Relaxed structures: Fm-3m Al(110) on F-43m AlP(110)

11 cells of Al(110) on 6 of AlP(110), with [3-3-2] along [1-1-1]; the film is strained by +1.4% and +1.4% in the plane and −0.9% along its normal. The learned potential PET-MAD placed the film on the substrate, for up to three pairs of terminations. DFT then relaxed up to 6 Å on each side of the interface, with the rest of the substrate held and the rest of the film rigid, and the same atoms of each slab alone.

The strained slab of Fm-3m Al(110) alone (Al99), relaxed in r2SCAN+rVV10:
99
Lattice="7.7267 5.4636 0 -7.7267 10.9272 0 0 0 25.6" pbc="T T F"
Al -0.41 1.543 7.195
Al 0.995 4.026 7.195
Al 5.912 4.523 7.195
Al -2.517 6.013 7.195
Al 2.4 6.51 7.195
Al -1.112 8.497 7.195
Al 3.805 8.993 7.195
Al -4.624 10.483 7.195
Al 0.293 10.98 7.195
Al -3.219 12.967 7.195
Al 1.698 13.463 7.195
Al 2.049 1.791 8.527
Al -1.463 3.778 8.527
Al 3.453 4.275 8.527
Al -0.059 6.261 8.527
Al 4.858 6.758 8.527
Al -3.571 8.248 8.527
Al 1.346 8.745 8.527
Al -7.083 10.235 8.527
Al -2.166 10.732 8.527
Al 2.751 11.228 8.527
Al -0.761 13.215 8.527
Al -0.41 1.544 9.967
Al 0.995 4.027 9.967
Al 5.912 4.524 9.967
Al -2.517 6.014 9.967
Al 2.4 6.511 9.967
Al -1.112 8.497 9.967
Al 3.805 8.994 9.967
Al -4.624 10.484 9.967
Al 0.293 10.981 9.967
Al -3.219 12.967 9.967
Al 1.698 13.464 9.967
Al 2.049 1.792 11.372
Al -1.463 3.779 11.372
Al 3.454 4.276 11.372
Al -0.058 6.262 11.372
Al 4.859 6.759 11.372
Al -3.57 8.249 11.372
Al 1.347 8.746 11.372
Al -7.082 10.236 11.372
Al -2.165 10.733 11.372
Al 2.751 11.229 11.372
Al -0.761 13.216 11.372
Al -0.409 1.545 12.794
Al 0.996 4.028 12.794
Al 5.913 4.525 12.794
Al -2.516 6.015 12.794
Al 2.401 6.511 12.794
Al -1.112 8.498 12.794
Al 3.806 8.995 12.794
Al -4.624 10.485 12.794
Al 0.293 10.982 12.794
Al -3.219 12.968 12.794
Al 1.698 13.465 12.794
Al 2.049 1.792 14.216
Al -1.463 3.779 14.216
Al 3.454 4.276 14.216
Al -0.059 6.263 14.216
Al 4.858 6.759 14.216
Al -3.571 8.249 14.216
Al 1.346 8.746 14.216
Al -7.083 10.236 14.216
Al -2.166 10.733 14.216
Al 2.751 11.229 14.216
Al -0.761 13.216 14.216
Al -0.408 1.544 15.567
Al 0.997 4.028 15.567
Al 5.914 4.525 15.567
Al -2.515 6.015 15.567
Al 2.402 6.511 15.567
Al -1.111 8.498 15.567
Al 3.806 8.995 15.567
Al -4.623 10.485 15.567
Al 0.294 10.982 15.567
Al -3.218 12.968 15.567
Al 1.699 13.465 15.567
Al 2.045 1.784 17.035
Al -1.467 3.77 17.035
Al 3.45 4.267 17.035
Al -0.062 6.254 17.035
Al 4.855 6.75 17.035
Al -3.574 8.241 17.035
Al 1.343 8.737 17.035
Al -7.086 10.227 17.035
Al -2.17 10.724 17.035
Al 2.748 11.221 17.035
Al -0.765 13.207 17.035
Al -0.414 1.535 18.315
Al 0.991 4.019 18.315
Al 5.908 4.515 18.315
Al -2.521 6.005 18.315
Al 2.396 6.502 18.315
Al -1.116 8.489 18.315
Al 3.801 8.986 18.315
Al -4.628 10.476 18.315
Al 0.288 10.972 18.315
Al -3.224 12.959 18.315
Al 1.693 13.456 18.315
